Relaxed crystal structures

NaGaP (C2/m), relaxed in r2SCAN:
{"group": "C2/m", "cell": {"a": 9.579, "b": 3.86, "c": 7.01, "beta": 100.19}, "sites": [["Na", "4i", 0.1253, 0, 0.3437], ["Ga", "4i", 0.3813, 0, 0.0512], ["P", "4i", 0.1782, 0, 0.77]]}

NaGaP (P-3m1), relaxed in r2SCAN:
{"group": "P-3m1", "cell": {"a": 3.861, "c": 11.241}, "sites": [["Ga", "2c", 0, 0, 0.1101], ["P", "2d", "1/3", "2/3", 0.1884], ["Na", "2d", "1/3", "2/3", 0.6568]]}
